Relaxed structures: amorphous SiO2/HfO2 with an oxide layer of 75% Ti and 25% Po

Each slab has the added oxide between SiO2 below and HfO2 above. Learned potentials melted, quenched and relaxed it. DFT then relaxed only its middle, for up to 12 steps.

A slab (Hf24O112Po2Si24Ti6), relaxed in r2SCAN:
168
Lattice="10.5 0 0 0 10.5 0 0 0 29" pbc="T T F"
O 7.487 4.775 5.25
O 4.785 4.361 5.359
O 6.222 2.207 5.522
O 2.153 3.563 5.719
O 9.976 4.324 5.683
O 9.567 6.902 5.715
Si 6.265 3.812 5.808
O 1.538 8.068 5.935
O 0.274 1.742 6.009
Si 8.825 5.439 6.013
O 9.984 9.557 6.104
O 6.051 10.086 6.082
O 8.296 1.01 6.175
Si 3.409 4.463 6.242
Si 0.625 3.317 6.253
O 2.889 5.972 6.264
O 4.306 8.141 6.339
Si 6.728 1.001 6.506
Si 10.488 8.053 6.453
Si 9.77 0.587 6.596
Si 2.859 7.511 6.703
Si 5.507 8.925 7.085
O 6.395 3.799 7.428
O 8.242 5.737 7.499
O 6.797 7.999 7.523
O 0.604 3.731 7.807
O 3.838 4.085 7.776
O 6.477 1.127 8.134
O 0.049 7.833 8.105
O 9.853 0.628 8.203
Si 7.15 6.618 8.316
O 2.609 7.785 8.287
Si 5.287 4.387 8.438
O 4.895 9.647 8.403
O 5.663 5.964 8.504
O 1.62 10.004 8.578
Si 1.319 8.44 8.92
Si 5.874 0.117 9.232
Si 0.657 0.631 9.192
O 1.489 2.007 9.399
Si 0.613 3.381 9.406
O 7.667 7.135 9.772
O 9.647 2.88 9.948
O 5.165 3.751 9.914
O 7.001 9.757 10.01
O 4.985 1.034 10.223
O 1.156 4.505 10.46
O 1.012 8.208 10.468
O 7.155 2.355 10.578
O 0.245 0.162 10.66
Si 7.605 8.44 10.75
Si 5.565 2.477 10.825
Si 8.644 2.468 11.152
O 9.075 8.742 11.307
Si 0.11 9.218 11.384
Si 1.027 5.263 11.928
O 8.896 1.124 12.027
O 10.002 5.877 12.059
O 6.686 8.247 12.085
O 8.666 3.637 12.236
O 2.11 6.43 12.185
O 5.01 2.415 12.323
O 7.306 5.794 12.401
O 3.467 8.952 12.366
Po 3.659 0.583 12.564
Si 8.733 5.142 12.745
O 0.71 9.338 12.84
O 4.825 6.659 13.102
Si 6.392 6.964 13.055
O 1.183 4.271 13.227
Ti 3.174 7.468 13.274
Po 7.899 0.636 13.747
O 5.096 10.483 13.831
O 2.364 1.204 13.979
O 9.175 9.802 14.338
O 8.872 4.998 14.362
O 6.969 7.113 14.575
O 8.932 2.091 14.688
O 2.194 8.53 14.721
Ti 0.51 9.611 14.699
Ti 1.573 4.879 14.943
O 2.807 6.168 15.009
Ti 8.45 3.63 15.442
O 6.391 1.331 15.654
O 4.144 2.864 15.727
O 4.884 8.28 15.675
Ti 5.277 10.131 15.657
Hf 2.394 1.784 15.904
O 0.467 5.974 15.879
Si 6.419 7.782 15.94
O 0.734 0.447 15.952
O 7.111 9.269 16.093
O 3.654 0.202 16.236
O 6.711 3.89 16.167
Ti 1.734 7.468 16.197
O 0.177 8.489 16.152
Si 5.612 2.611 16.312
O 1.499 3.616 16.289
O 9.204 4.021 17.013
O 6.513 6.857 17.278
O 2.113 8.899 17.711
O 5.52 10.132 17.722
O 9.102 0.996 17.831
O 2.025 6.325 17.796
O 2.073 1.189 17.944
O 5.533 2.253 17.882
Hf 0.389 5.054 17.939
Hf 0.286 10.046 17.911
Hf 7.547 5.057 17.995
O 9.084 8.997 18.045
O 9.225 6.252 18.075
Hf 7.437 10.127 18.21
Hf 3.666 10.187 18.288
O 5.6 4.986 18.658
O 0.35 3.315 19.068
O 7.628 3.444 19.206
O 4.062 8.417 19.202
O 3.491 3.463 19.361
Hf 5.555 7.011 19.365
O 7.119 8.511 19.431
Hf 9.119 2.085 19.471
Hf 2.173 7.413 19.481
O 0.436 8.529 19.533
Hf 5.406 3.237 19.561
Hf 9.069 7.638 19.561
Hf 2.036 2.256 19.657
O 0.317 0.783 19.861
O 3.687 0.822 19.923
O 7.503 0.802 19.875
O 0.509 5.972 19.852
O 7.456 6.1 19.886
O 3.795 6.15 20.003
O 2.101 4.303 21.507
O 5.603 4.3 21.505
O 9.098 4.302 21.504
O 2.105 9.553 21.511
O 5.599 9.551 21.505
O 9.1 9.551 21.507
O 2.101 1.581 21.703
O 5.599 1.579 21.704
O 9.1 1.578 21.701
O 2.102 6.831 21.701
O 5.601 6.828 21.699
O 9.101 6.83 21.701
Hf 0.35 0.468 21.992
Hf 3.85 0.466 21.993
Hf 7.348 0.466 21.989
Hf 0.35 5.718 21.989
Hf 3.851 5.716 21.987
Hf 7.35 5.716 21.988
Hf 2.1 3.054 23.091
Hf 5.6 3.054 23.092
Hf 9.099 3.054 23.089
Hf 2.103 8.302 23.093
Hf 5.601 8.303 23.089
Hf 9.101 8.303 23.092
O 0.35 1.909 23.516
O 3.849 1.907 23.518
O 7.351 1.908 23.514
O 0.347 4.35 23.462
O 3.852 4.349 23.463
O 7.351 4.35 23.465
O 0.352 7.157 23.516
O 3.852 7.155 23.514
O 7.351 7.157 23.513
O 0.35 9.599 23.467
O 3.854 9.598 23.469
O 7.348 9.6 23.464

A slab (Hf24O112Po2Si24Ti6), relaxed in r2SCAN:
168
Lattice="10.5 0 0 0 10.5 0 0 0 29" pbc="T T F"
O 8.751 1.072 5.148
O 0.899 1.515 5.265
O 9.747 3.645 5.356
O 7.981 8.925 5.426
O 6.188 0.344 5.626
O 9.071 6.394 5.632
O 3.649 1.097 5.68
Si 9.928 2.061 5.736
Si 7.746 10.481 5.865
O 7.373 4.471 6.005
Si 8.949 4.845 6.137
Si 2.13 1.106 6.263
Si 8.864 7.868 6.307
O 10.311 8.581 6.386
Si 5.07 1.144 6.478
O 5.533 2.681 6.645
O 1.906 10.106 6.84
Si 6.373 3.944 7.155
O 9.815 1.931 7.365
O 2.064 2.247 7.397
O 8.029 0.079 7.471
O 5.334 5.141 7.496
Si 0.784 9.171 7.523
O 9.45 4.824 7.694
O 8.181 7.773 7.792
O 4.922 0.519 7.978
O 1.421 7.861 8.209
Si 9.256 0.728 8.304
O 7.304 3.575 8.449
O 10.433 10.126 8.535
O 3.167 4.187 8.645
Si 4.35 5.271 8.764
O 3.718 6.763 8.844
Si 2.384 2.801 8.86
Si 8.476 4.615 8.999
O 3.139 9.373 9.177
Si 3.978 0.245 9.262
Si 7.779 7.588 9.315
Si 2.614 7.848 9.304
O 7.743 5.976 9.506
O 6.369 8.392 9.495
O 3.182 1.599 9.61
O 8.727 1.309 9.701
O 1.073 2.985 9.752
O 5.172 4.783 10.113
O 9.338 4.121 10.293
O 8.791 8.29 10.349
O 6.38 2.35 10.578
O 4.861 10.46 10.561
O 2.065 7.527 10.781
Si 6.002 9.349 10.751
Si 7.625 1.365 10.886
Si 0.334 3.782 10.919
Si 5.724 3.728 11.238
O 7.209 10.328 11.204
O 1.147 5.123 11.285
Si 1.256 6.649 11.888
O 5.502 8.35 11.891
Si 9.185 8.351 11.941
O 10.195 7.089 12.038
O 6.916 4.382 12.143
O 4.511 3.245 12.18
O 8.285 1.863 12.278
O 0.052 2.884 12.262
O 9.789 9.797 12.343
O 7.897 7.952 12.853
Po 8.671 3.834 13.148
Si 6.329 8.009 13.236
Po 4.415 1.535 13.4
O 1.845 6.824 13.361
Hf 9.955 0.873 13.535
O 5.75 6.622 13.778
O 3.069 2.591 14.345
O 5.981 9.194 14.276
O 1.024 4.609 14.352
O 6.021 1.923 14.534
O 1.026 0.563 14.579
O 8.869 2.385 14.599
O 10.266 8.132 14.686
Ti 0.63 6.441 14.813
O 3.64 -0.001 14.876
O 8.848 10.427 15.107
Ti 2.521 4.125 15.155
O 3.984 5.24 15.2
O 9.241 5.476 15.16
Si 5.367 6.037 15.238
O 6.588 5.096 15.686
Ti 4.812 9.328 15.706
Si 9.65 9.104 15.796
Hf 7.337 1.252 15.898
Ti 2.036 10.333 16.049
O 1.536 6.522 16.302
O 5.288 7.368 16.256
Ti 8.236 4.927 16.52
O 2.934 8.77 16.465
O 5.816 10.478 16.573
O 1.961 3.45 16.742
O 8.553 8.321 16.662
O 7.788 3.082 16.836
O 0.365 9.643 16.767
O 2.696 0.702 17.576
O 9.671 4.505 17.815
O 7.833 0.892 17.893
O 7.318 6.075 18.026
Hf 2.124 7.517 18.097
O 0.203 1.581 18.25
Ti 2.006 2.509 18.241
O 3.687 6.052 18.211
O 0.125 7.011 18.412
Hf 5.377 7.314 18.36
Hf 9.011 2.563 18.454
Hf 8.707 7.701 18.524
O 4.082 8.73 18.775
O 3.648 2.728 18.869
O 6.828 8.636 18.893
O 1.698 9.223 19.274
Hf 3.54 0.08 19.437
O 1.56 3.917 19.471
Hf 0.251 0.021 19.632
Hf 0.092 5.313 19.604
O 9.151 9.294 19.594
Hf 7.273 10.45 19.601
Hf 3.618 4.645 19.693
O 5.523 3.925 19.776
Hf 7.118 4.959 19.808
O 5.416 0.678 19.969
O 8.777 3.823 19.994
O 8.889 1.232 20.149
O 1.927 6.36 20.068
O 1.928 1.166 20.16
O 5.53 6.448 20.151
O 8.823 6.421 20.175
O 0.164 5.239 21.777
O 3.656 5.231 21.775
O 7.157 5.232 21.773
O 0.156 10.488 21.772
O 3.657 10.483 21.77
O 7.161 10.482 21.771
O 0.159 2.516 21.963
O 3.659 2.509 21.967
O 7.16 2.508 21.966
O 0.16 7.764 21.966
O 3.659 7.758 21.969
O 7.16 7.758 21.967
Hf 1.907 1.397 22.253
Hf 5.408 1.395 22.254
Hf 8.911 1.396 22.256
Hf 1.909 6.645 22.261
Hf 5.409 6.645 22.258
Hf 8.911 6.647 22.257
Hf 0.16 3.982 23.358
Hf 3.658 3.98 23.358
Hf 7.16 3.98 23.356
Hf 0.16 9.234 23.357
Hf 3.66 9.232 23.355
Hf 7.161 9.231 23.356
O 1.907 0.026 23.725
O 5.409 0.024 23.727
O 8.907 0.025 23.731
O 1.909 5.275 23.737
O 5.407 5.273 23.73
O 8.906 5.274 23.728
O 1.907 2.832 23.782
O 5.41 2.832 23.781
O 8.911 2.833 23.784
O 1.909 8.085 23.785
O 5.41 8.083 23.781
O 8.911 8.083 23.784

A slab (Hf24O112Po2Si24Ti6), relaxed in r2SCAN:
168
Lattice="10.5 0 0 0 10.5 0 0 0 30" pbc="T T F"
O 8.5 3.417 5.32
O 6.526 1.433 5.838
Si 7.221 2.867 6.239
O 3.839 0.305 6.408
O 5.876 3.805 6.452
Si 9.366 3.855 6.709
Si 5.399 0.698 6.804
O 0.466 3.497 6.929
O 9.153 5.465 6.862
O 6.089 9.77 7.072
O 1.533 9.385 7.259
Si 2.679 0.043 7.556
O 8.234 2.994 7.592
O 3.312 3.668 7.553
O 7.688 7.738 7.65
O 1.906 1.447 7.788
Si 4.943 3.433 7.763
Si 1.785 3.06 7.854
O 5.182 1.82 7.995
Si 8.811 6.591 7.983
O 10.291 7.312 8.175
Si 6.584 8.789 8.24
Si 1.046 8.331 8.438
O 5.672 4.279 8.943
O 2.461 7.602 8.881
O 5.242 8.067 8.862
O 3.459 9.999 8.902
O 8.081 5.749 9.18
O 7.314 9.8 9.289
O 1.367 3.552 9.351
Si 3.756 8.474 9.434
O 0.505 9.265 9.652
Si 6.904 4.849 9.883
O 7.728 3.538 10.459
Si 7.557 9.721 10.876
Si 1.398 3.322 10.988
O 3.72 8.357 11.02
O 6.27 5.743 11.102
O 8.779 8.677 11.077
Si 10.405 8.765 11.084
O 10.377 2.752 11.258
O 9.482 5.2 11.344
O 0.556 7.311 11.369
Si 9.025 3.661 11.45
O 6.186 9.146 11.508
O 7.792 0.631 11.609
O 2.584 2.332 11.636
O 1.502 4.793 11.706
Si 0.291 5.861 12.035
Si 4.678 9.072 12.098
O 0.256 9.838 12.234
O 4.012 0.02 12.404
O 5.233 2.274 12.447
Si 3.75 1.646 12.605
Ti 6.022 6.474 12.791
O 8.381 3.291 12.893
Hf 7.097 1.853 12.95
O 4.921 8.022 13.295
O 7.615 6.668 13.538
O 10.422 6.022 13.584
O 5.058 5.228 13.662
Si 0.061 10.098 13.812
O 9.534 0.837 14.139
O 3.402 1.744 14.212
O 1.507 0.08 14.334
O 10.095 8.794 14.631
Ti 8.918 5.965 14.718
O 7.16 1.057 14.805
O 2.721 4.665 14.839
O 1.094 2.663 15.015
Si 2.069 1.376 15.104
Si 4.296 5.037 15.085
O 7.767 4.71 15.244
Si 8.67 1.117 15.511
Po 5.029 9.939 15.499
Si 1.424 4.148 15.623
O 10.406 4.786 15.731
O 4.213 6.475 15.805
O 6.491 8.626 15.893
O 5.148 3.974 15.967
O 8.788 7.131 16.235
O 8.795 2.519 16.312
O 3.505 8.876 16.327
O 2.274 0.957 16.632
O 9.2 0.077 16.656
Ti 6.8 4.371 16.775
Po 10.219 8.549 16.765
Si 3.448 7.36 16.902
O 5.378 0.544 17.031
O 1.94 6.829 17.129
O 1.573 3.984 17.24
O 6.278 6.053 17.175
Ti 9.98 3.63 17.302
Ti 7.135 7.825 17.384
O 8.634 4.694 17.802
O 8.648 8.781 18.148
O 4.104 7.203 18.406
O 10.498 1.961 18.456
Hf 2.076 0.752 18.617
O 6.453 3.853 18.63
O 6.301 8.917 18.612
O 3.79 1.862 18.759
Hf 1.798 5.613 18.842
O 10.478 6.932 18.801
O 0.453 9.809 18.785
O 7.225 1.196 18.92
O 3.503 9.829 18.946
Hf 9.072 0.445 18.966
O 3.634 4.678 18.977
Hf 5.303 0.445 19.077
O 0.097 4.5 19.095
Hf 5.405 5.668 19.194
O 7.374 6.597 19.18
Ti 9.077 5.824 19.528
O 2.037 7.128 20.217
O 1.869 1.866 20.348
Hf 7.108 2.863 20.346
Hf 0.21 2.987 20.439
Hf 3.67 3.124 20.352
Hf 7.15 8.229 20.443
Hf 0.281 8.375 20.352
Hf 3.66 8.383 20.353
O 8.997 1.881 20.526
O 5.395 1.867 20.637
O 5.357 7.118 20.641
O 8.886 9.692 20.653
O 1.9 4.381 20.826
O 8.755 4.439 20.789
O 9.051 7.158 20.836
O 5.46 9.675 20.821
O 5.447 4.4 20.85
O 1.907 9.545 20.926
O 0.161 3.26 22.491
O 3.659 3.252 22.493
O 7.155 3.256 22.496
O 0.159 8.509 22.492
O 3.66 8.504 22.484
O 7.16 8.508 22.488
O 0.161 0.536 22.678
O 3.661 0.531 22.686
O 7.162 0.535 22.681
O 0.158 5.787 22.689
O 3.659 5.778 22.68
O 7.161 5.782 22.683
Hf 1.907 4.667 22.975
Hf 5.41 4.663 22.974
Hf 8.91 4.67 22.977
Hf 1.91 9.918 22.97
Hf 5.412 9.917 22.97
Hf 8.911 9.919 22.971
Hf 0.162 2.003 24.073
Hf 3.66 2.001 24.077
Hf 7.161 2.001 24.076
Hf 0.161 7.256 24.077
Hf 3.661 7.251 24.068
Hf 7.161 7.254 24.071
O 1.906 3.295 24.449
O 8.912 3.295 24.447
O 1.912 8.546 24.443
O 5.409 8.546 24.442
O 8.91 8.548 24.445
O 1.909 0.853 24.499
O 5.413 0.854 24.498
O 8.911 0.853 24.499
O 5.406 3.296 24.453
O 1.912 6.105 24.5
O 5.41 6.105 24.494
O 8.908 6.106 24.505

A slab (Hf24O112Po2Si24Ti6), relaxed in r2SCAN:
168
Lattice="10.5 0 0 0 10.5 0 0 0 29" pbc="T T F"
O 1.021 2.878 5.34
O 8.848 3.365 5.32
O 9.662 0.844 5.471
O 3.728 3.622 5.506
O 1.872 5.429 5.527
O 8.555 5.945 5.55
O 8.934 8.699 5.468
O 5.6 1.878 5.808
O 6.349 4.383 5.802
Si 10.038 2.383 5.86
Si 2.183 3.877 5.936
Si 7.954 4.515 6.066
O 3.03 7.819 6.154
Si 8.817 10.15 6.203
Si 5.149 3.364 6.254
Si 9.135 7.288 6.269
O 4.617 9.996 6.323
O 7.244 10.468 6.319
O 0.26 7.228 6.447
Si 1.817 6.752 6.482
Si 5.798 0.552 6.699
Si 4.233 8.568 6.989
O 5.679 7.827 7.184
O 10.024 2.492 7.488
O 2.139 3.711 7.557
O 8.223 7.359 7.628
O 8.171 4.303 7.682
O 9.385 9.998 7.704
O 4.959 3.397 7.882
O 2.187 6.271 7.994
O 5.723 0.973 8.281
Si 9.48 3.697 8.43
Si 6.803 7.678 8.353
O 0.044 4.913 8.533
O 3.749 8.803 8.503
O 1.15 9.013 8.501
Si 1.66 4.864 8.589
Si 5.031 2.228 8.975
Si 10.202 9.527 8.985
O 6.892 9.112 9.132
O 3.501 2.046 9.47
O 6.366 6.652 9.544
Si 2.452 8.745 9.504
O 0.121 0.391 9.804
O 9.262 3.257 9.948
O 2.334 4.435 10.016
O 9.234 8.795 10.047
O 5.909 2.638 10.259
Si 7.818 9.628 10.378
O 7.944 0.74 10.507
O 2.241 7.453 10.5
O 2.493 10.038 10.519
Si 2.752 2.93 10.601
O 8.344 5.561 10.739
Si 1.218 0.474 10.961
Si 6.828 6.07 10.991
O 1.533 2.057 11.14
Si 9.32 4.349 11.185
O 5.784 4.888 11.432
O 0.289 4.925 11.472
Si 5.383 3.346 11.635
Ti 1.671 6.117 11.729
O 3.792 3.199 11.793
O 7.279 9.219 11.817
Ti 7.793 1.836 12.026
O 8.655 3.479 12.364
O 6.823 6.877 12.397
O 0.689 10.388 12.39
O 6.178 2.553 12.783
O 2.864 5.505 12.888
O 0.685 7.05 12.983
O 8.405 1.006 13.376
Ti 7.2 8.513 13.494
O 3.364 0.186 13.552
Po 1.829 9.309 13.692
O 9.014 5.831 13.874
O 5.677 9.336 14.014
Po 7.092 5.24 14.125
Si 0.007 6.257 14.287
O 8.656 9.139 14.265
Si 4.535 10.272 14.63
Ti 9.531 0.348 14.75
O 0.863 4.926 14.676
O 0.003 2.095 14.781
Ti 3.012 5.083 14.759
O 4.756 4.344 14.869
O 6.847 7.022 15.088
O 0.735 10.066 15.112
O 5.217 1.085 15.24
O 3.013 6.749 15.496
O 0.075 7.341 15.462
O 3.604 9.307 15.612
O 7.427 3.904 15.667
Hf 5.68 2.817 15.955
Ti 0.485 3.258 15.951
O 2.498 3.811 16.011
O 8.745 0.622 16.27
Si 3.297 7.973 16.545
O 9.596 3.179 17.2
Hf 6.914 7.384 17.181
O 1.29 2.189 17.384
O 6.083 5.412 17.404
O 8.561 6.133 17.431
Hf 10.241 7.332 17.399
O 4.604 7.651 17.419
O 6.298 9.366 17.362
O 4.489 2.463 17.537
O 2.001 8.39 17.452
O 6.985 2.254 17.6
O 0.531 5.499 17.713
O 8.689 8.652 17.707
Hf 7.981 4.214 17.93
Hf 7.851 0.064 17.951
Hf 2.773 3.408 18
O 3.065 5.426 18.354
Hf 10.435 2.182 19.02
Hf 5.022 5.705 19.091
Hf 5.178 9.065 19.122
O 0.98 0.389 19.243
O 6.365 7.335 19.221
Hf 5.67 2.319 19.256
O 6.261 0.341 19.37
O 6.535 4.097 19.446
O 0.524 7.54 19.353
Hf 1.822 9.246 19.4
O 8.957 0.726 19.459
O 1.375 3.631 19.542
Hf 1.329 5.653 19.46
O 3.607 10.322 19.512
O 9.106 3.749 19.604
O 4.069 3.654 19.694
O 3.723 7.515 19.763
O 5.156 2.1 21.282
O 10.403 2.097 21.262
O 5.154 5.598 21.281
O 10.404 5.592 21.266
O 5.157 9.094 21.28
O 10.404 9.098 21.264
O 2.628 2.096 21.469
O 7.875 2.093 21.466
O 2.63 5.592 21.472
O 7.874 5.595 21.459
O 2.631 9.097 21.471
O 7.875 9.093 21.456
Hf 8.992 0.343 21.743
Hf 8.992 3.844 21.744
Hf 8.994 7.344 21.744
Hf 3.744 0.347 21.764
Hf 3.746 3.844 21.767
Hf 3.747 7.346 21.764
Hf 1.151 2.094 22.852
Hf 6.411 2.092 22.863
Hf 1.155 5.591 22.854
Hf 6.411 5.593 22.861
Hf 1.155 9.095 22.852
Hf 6.413 9.091 22.859
O 5.115 0.347 23.235
O 10.359 0.35 23.218
O 5.117 3.848 23.241
O 10.361 3.843 23.219
O 5.115 7.345 23.24
O 10.362 7.345 23.218
O 2.301 0.344 23.285
O 7.559 0.338 23.277
O 2.303 3.841 23.288
O 7.559 3.845 23.277
O 2.302 7.344 23.281
O 7.56 7.344 23.275

A slab (Hf24O112Po2Si24Ti6), relaxed in r2SCAN:
168
Lattice="10.5 0 0 0 10.5 0 0 0 29" pbc="T T F"
O 0.058 4.29 5.091
O 0.013 8.662 5.083
O 9.067 2.102 5.199
O 8.322 10.027 5.162
O 1.52 6.485 5.334
O 8.272 7.332 5.357
O 2.578 8.879 5.423
O 6.614 1.457 5.481
O 2.605 4.09 5.456
O 8.034 4.657 5.553
Si 9.034 8.709 5.732
Si 8.101 0.973 5.835
Si 9.26 3.594 5.76
Si 1.323 4.971 5.831
Si 1.286 8.006 5.811
O 4.821 10.1 5.846
O 4.25 2.17 5.94
O 4.728 7.453 5.977
Si 5.319 1.043 6.336
O 4.949 4.838 6.279
Si 3.943 8.838 6.273
Si 3.852 3.66 6.368
Si 8.076 6.075 6.36
Si 5.199 6.271 6.983
O 6.773 6.34 7.244
O 9.481 3.463 7.377
O 9.29 6.03 7.442
O 1.049 8.034 7.424
O 9.126 8.83 7.357
O 8.233 0.871 7.458
O 1.112 4.947 7.459
O 5.707 0.946 7.926
O 3.523 3.583 7.928
O 3.565 8.89 7.852
Si 10.117 4.784 8.081
O 4.507 6.543 8.43
Si 10.39 8.672 8.36
Si 7.152 0.854 8.677
O 1.491 1.993 8.705
O 0.356 10.135 8.869
Si 2.726 2.953 9.108
Si 3.898 7.886 9.086
O 7.637 2.087 9.617
Si 0.857 0.89 9.72
O 10.119 4.732 9.672
O 10.157 7.817 9.726
O 6.889 10.209 9.813
O 3.859 2.112 9.883
O 4.895 8.712 10.001
O 2.139 4.048 10.133
O 2.746 7.326 10.068
O 10.144 1.609 10.487
O 2.029 0.493 10.805
Si 8.616 1.997 10.915
Si 5.701 9.793 10.865
Si 3.374 1.344 11.209
Si 9.759 4.679 11.248
Si 10.176 7.618 11.351
O 4.649 0.402 11.527
O 8.665 3.536 11.454
Si 2.202 4.039 11.739
O 9.37 6.201 11.666
Si 2.708 6.978 11.659
O 8.17 0.901 11.991
O 1.165 7.371 12
O 2.967 5.413 12.094
O 9.455 8.815 12.132
O 2.86 2.604 12.21
O 0.6 4.301 12.232
O 6.252 9.003 12.155
O 3.885 7.74 12.436
Si 5.356 8.016 13.111
Ti 9.23 10.363 13.174
O 6.292 6.718 13.328
O 0.431 0.115 13.643
O 8.751 4.601 13.9
O 9.32 1.876 14.083
Ti 0.18 5.041 14.364
Hf 7.838 6.384 14.515
O 5.016 8.765 14.489
O 1.91 4.917 14.73
O 9.996 6.756 14.663
O 6.415 0.647 14.842
O 8.908 9.586 14.893
O 4.725 3.133 14.968
Ti 0.17 1.15 15.3
O 1.909 8.092 15.281
Po 8.274 3.062 15.36
Ti 0.098 8.542 15.513
Ti 4.951 1.445 15.643
O 3.642 0.02 15.661
O 10.148 3.904 15.797
Hf 3.762 4.691 15.814
O 4.301 6.641 15.833
Ti 3.671 8.5 15.782
O 7.115 5.249 15.923
O 7.332 7.783 15.866
O 1.53 2.127 15.976
Hf 7.089 9.807 16.244
O 0.733 10.162 16.264
O 9.264 1.514 16.6
O 6.18 1.157 17.152
O 3.798 2.039 17.245
Hf 6.079 6.619 17.224
O 10.11 7.988 17.154
O 5.493 8.754 17.225
Hf 2.407 0.462 17.307
O 2.453 4.812 17.367
O 5.01 4.76 17.451
O 2.927 8.845 17.608
Hf 0.872 3.358 17.698
O 10.437 5.245 17.913
O 8.263 9.939 17.937
Po 1.24 6.772 18.127
O 0.934 1.407 18.331
O 7.762 6.699 18.459
O 9.548 3.113 18.672
Hf 9.465 1.027 18.849
Hf 5.034 1.499 18.78
O 4.732 6.832 18.867
O 3.436 0.329 19.07
Hf 3.795 4.863 19.13
Hf 8.987 8.415 19.079
Hf 4.389 8.842 19.17
Hf 8.772 4.993 19.275
O 1.943 3.615 19.498
O 10.405 9.799 19.528
O 5.854 10.237 19.502
O 4.697 3.171 19.697
O 7.223 3.793 19.72
O 10.341 7.014 19.676
O 2.282 6.222 19.875
O 8.12 0.96 20.502
O 0.103 1.505 20.797
O 3.029 9.017 20.771
O 10.215 4.703 20.873
O 8.056 5.832 20.969
O 8.228 8.663 21.025
O 4.639 5.047 21.085
O 5.544 8.421 21.166
Hf 1.147 3.215 21.331
Hf 6.131 3.528 21.352
Hf 6.573 10.267 21.434
Hf 1.432 10.37 21.366
O 5.436 1.606 21.507
Hf 1.039 6.477 21.588
O 0.581 8.446 21.703
O 2.46 1.766 21.858
Hf 6.71 6.95 22.114
Hf 9.13 1.451 22.277
O 2.075 4.672 22.337
O 7.764 2.947 22.398
Hf 8.919 4.759 22.494
Hf 3.918 8.586 22.569
Hf 9.303 8.73 22.735
O 6.641 5.022 22.8
O 2.622 7 22.795
O 10.451 0.002 22.887
Hf 4.046 1.357 22.94
O 10.227 3.14 22.919
Hf 3.929 5.259 22.9
O 7.953 10.408 22.942
O 10.002 6.419 22.98
O 2.724 10.149 23.099
O 5.237 10.167 23.06
O 5.007 6.972 23.333
O 4.376 3.307 23.414
O 7.769 7.708 23.507
